Relaxed surfaces of MnIr4Ga (P-3m1)

Miller indices refer to the conventional cell with roughly a = 2.7 Å, c = 13.0 Å. A slab's termination, or an adsorbate's site, needn't be the most stable one. Unless it was free, the lattice is the bulk crystal's, which may come from another functional.

A (0001) slab (4 Ga, 16 Ir and 4 Mn atoms), relaxed in r2SCAN with the first 8 atoms held:
24
Lattice="4.7767 0 0 0 5.5056 0 0 0 24.8301" pbc="T T F"
Ir 3.215 0.016 11.29
Ir 0.827 1.36 11.29
Ir 3.215 2.769 11.29
Ir 0.827 4.113 11.29
Ir 4 1.381 13.574
Ir 1.612 2.749 13.574
Ir 4 4.133 13.574
Ir 1.612 5.501 13.574
Ir 1.538 0.024 7.221
Ir 3.926 1.353 7.221
Ir 1.538 2.776 7.221
Ir 3.926 4.106 7.221
Mn 2.374 1.429 9.218
Mn 4.763 2.7 9.218
Mn 2.374 4.182 9.218
Mn 4.763 5.453 9.218
Ga 0.017 0.003 15.618
Ga 2.405 1.374 15.618
Ga 0.017 2.755 15.618
Ga 2.405 4.127 15.618
Ir 3.203 0 17.581
Ir 0.814 1.376 17.581
Ir 3.203 2.753 17.581
Ir 0.814 4.129 17.581

A (01-12) slab (12 Ga, 48 Ir and 12 Mn atoms), relaxed in r2SCAN:
72
Lattice="5.5056 0 0 2.7528 13.6726 0 0 0 25.5849" pbc="T T F"
Ga 4.124 8.561 6.857
Ga 6.877 8.561 6.857
Mn 2.714 1.734 7.041
Mn 5.467 1.734 7.041
Ir 2.744 6.362 7.237
Ir 5.496 6.362 7.237
Ir 2.751 10.779 7.246
Ir 5.504 10.779 7.246
Ir 1.365 4.079 7.348
Ir 4.117 4.079 7.348
Ir 4.136 13.105 7.338
Ir 6.888 13.105 7.338
Ga 2.752 9.333 9.338
Ga 5.505 9.333 9.338
Ir 2.766 0.343 9.428
Ir 5.519 0.343 9.428
Mn 1.414 2.521 9.409
Mn 4.167 2.521 9.409
Ir 4.127 7.191 9.402
Ir 6.88 7.191 9.402
Ir 2.756 4.737 9.53
Ir 5.509 4.737 9.53
Ir 4.132 11.512 9.517
Ir 6.885 11.512 9.517
Ir 1.365 1.133 11.649
Ir 4.118 1.133 11.649
Ir 2.744 7.978 11.635
Ir 5.497 7.978 11.635
Mn 2.699 3.357 11.68
Mn 5.451 3.357 11.68
Ir 1.355 5.579 11.71
Ir 4.108 5.579 11.71
Ga 4.123 10.171 11.669
Ga 6.876 10.171 11.669
Ir 2.749 12.4 11.698
Ir 5.501 12.4 11.698
Ir 2.774 2.002 13.875
Ir 5.527 2.002 13.875
Mn 1.431 4.224 13.905
Mn 4.183 4.224 13.905
Ir 2.764 6.448 13.936
Ir 5.517 6.448 13.936
Ir 4.133 8.854 13.887
Ir 6.886 8.854 13.887
Ga 2.759 11.082 13.916
Ga 5.511 11.082 13.916
Ir 4.138 13.276 13.949
Ir 6.891 13.276 13.949
Ir 1.373 2.844 16.055
Ir 4.126 2.844 16.055
Ir 2.75 9.742 16.067
Ir 5.503 9.742 16.067
Ir 2.755 0.39 16.183
Ir 5.507 0.39 16.183
Mn 2.715 5.06 16.175
Mn 5.468 5.06 16.175
Ir 4.116 7.239 16.157
Ir 6.869 7.239 16.157
Ga 4.13 11.921 16.247
Ga 6.882 11.921 16.247
Ir 2.765 3.503 18.237
Ir 5.517 3.503 18.237
Ir 2.746 8.149 18.247
Ir 5.499 8.149 18.247
Ir 1.386 1.219 18.347
Ir 4.138 1.219 18.347
Ir 4.131 10.475 18.339
Ir 6.884 10.475 18.339
Mn 1.415 5.848 18.544
Mn 4.168 5.848 18.544
Ga 2.758 12.693 18.728
Ga 5.511 12.693 18.728

A (0001) slab (8 Ga, 32 Ir and 8 Mn atoms), relaxed in r2SCAN:
48
Lattice="4.7767 0 0 0 11.0111 0 0 0 27.114" pbc="T T F"
Ga 2.382 9.678 7.205
Ga 4.773 10.973 7.205
Ga 1.594 2.803 7.371
Ga 3.985 6.834 7.373
Ir 0.731 1.349 9.234
Ir 3.238 2.759 9.245
Ir 0.85 6.878 9.249
Ir 3.122 8.288 9.233
Ir 3.196 0.006 9.261
Ir 0.741 4.196 9.251
Ir 3.129 5.442 9.252
Ir 0.806 9.629 9.261
Ir 1.579 0.025 11.48
Ir 3.967 1.381 11.499
Ir 1.592 2.76 11.473
Ir 3.974 4.116 11.487
Ir 1.586 5.52 11.49
Ir 3.978 6.875 11.475
Ir 1.577 8.256 11.501
Ir 3.967 9.61 11.484
Mn 2.386 1.425 13.556
Mn 0.003 2.707 13.556
Mn 2.386 4.175 13.558
Mn 0.002 5.457 13.558
Mn 2.39 6.931 13.559
Mn 4.774 8.207 13.559
Mn 2.391 9.686 13.555
Mn 4.775 10.962 13.555
Ir 3.187 0.007 15.64
Ir 0.802 1.362 15.624
Ir 3.191 2.766 15.627
Ir 0.796 4.122 15.641
Ir 3.198 5.501 15.615
Ir 0.81 6.857 15.634
Ir 3.198 8.283 15.63
Ir 0.811 9.637 15.613
Ir 1.538 0.004 17.865
Ir 4.036 1.44 17.862
Ir 1.647 2.686 17.863
Ir 3.927 4.123 17.869
Ir 1.657 5.532 17.88
Ir 3.969 6.876 17.853
Ir 1.582 8.264 17.853
Ir 4.044 9.605 17.881
Ga 3.18 0.048 19.741
Ga 0.794 4.079 19.743
Ga 2.392 6.92 19.909
Ga 0.007 8.215 19.909
